Relaxed point defects in ScRe2BC (Cmcm)

Each is one defect in a periodic cell, named by the atoms that it adds and removes. Nearby atoms may have rearranged, and its site needn't be the most stable one. Unless it was free, the lattice is the bulk crystal's, which may come from another functional.

One interstitial H atom (B4C4HRe8Sc4), relaxed in r2SCAN with the lattice free:
21
Lattice="6.3558 0.0035 -0.0003 -7.9478 -5.6342 -0.0011 -9.5333 -0.0071 -7.0728" pbc="T T T"
C -14.291 -5.622 -7.069
C -9.561 -0.039 -7.067
Re -11.188 -3.784 -6.595
Re -7.901 -3.726 -6.626
B -9.54 -2.827 -5.359
Sc -7.945 -0.545 -5.403
B -6.373 -2.857 -5.255
Sc -4.767 -0.552 -5.277
Re -8.05 -3.799 -4.003
Re -4.683 -3.722 -3.98
C -11.18 -5.583 -3.539
C 0.049 -0.009 -3.543
H -1.579 -1.049 -3.247
Re -6.404 -1.92 -3.092
Re -3.14 -1.834 -3.054
Sc -6.369 -5.081 -1.75
Sc -3.188 -5.062 -1.722
B -1.59 -2.942 -1.742
B -4.779 -2.767 -1.749
Re -3.114 -1.865 -0.47
Re -0.076 -1.91 -0.454
